Relaxed point defects in CaAg2Al3 (P6/mmm)

Each is one defect in a periodic cell, named by the atoms that it adds and removes. Nearby atoms may have rearranged, and its site needn't be the most stable one. Unless it was free, the lattice is the bulk crystal's, which may come from another functional.

One Ca vacancy (Ag18Al27Ca8), relaxed in PBEsol:
53
Lattice="-8.2295 -4.7513 0 8.2295 -4.7513 0 0 0 13.0422" pbc="T T T"
Ag 0 -6.484 0
Ca -2.743 -4.751 0
Ca 2.743 -4.751 0
Ag -5.616 -3.242 0
Ag 5.616 -3.242 0
Ag 0 -3.018 0
Ag -2.614 -1.509 0
Ag 2.614 -1.509 0
Al 0 -4.751 2.113
Al -4.115 -2.376 2.113
Al 4.115 -2.376 2.113
Al -1.379 -7.114 2.179
Al 1.379 -7.114 2.179
Al -5.472 -4.751 2.179
Al 5.472 -4.751 2.179
Al -1.379 -2.388 2.179
Al 1.379 -2.388 2.179
Ag 0 -6.329 4.343
Ca -2.743 -4.751 4.346
Ca 2.743 -4.751 4.346
Ag -5.481 -3.165 4.343
Ag 0 -3.173 4.343
Ag 5.481 -3.165 4.343
Ag -2.748 -1.587 4.343
Ag 2.748 -1.587 4.343
Ca 0 0 4.355
Al -1.371 -7.128 6.521
Al 1.371 -7.128 6.521
Al -5.488 -4.751 6.521
Al 0 -4.751 6.521
Al 5.488 -4.751 6.521
Al -4.115 -2.376 6.521
Al -1.371 -2.374 6.521
Al 1.371 -2.374 6.521
Al 4.115 -2.376 6.521
Ag 0 -6.329 8.699
Ca -2.743 -4.751 8.696
Ca 2.743 -4.751 8.696
Ag -5.481 -3.165 8.699
Ag 0 -3.173 8.699
Ag 5.481 -3.165 8.699
Ag -2.748 -1.587 8.699
Ag 2.748 -1.587 8.699
Ca 0 0 8.687
Al -1.379 -7.114 10.863
Al 1.379 -7.114 10.863
Al -5.472 -4.751 10.863
Al 0 -4.751 10.929
Al 5.472 -4.751 10.863
Al -4.115 -2.376 10.929
Al -1.379 -2.388 10.863
Al 1.379 -2.388 10.863
Al 4.115 -2.376 10.929
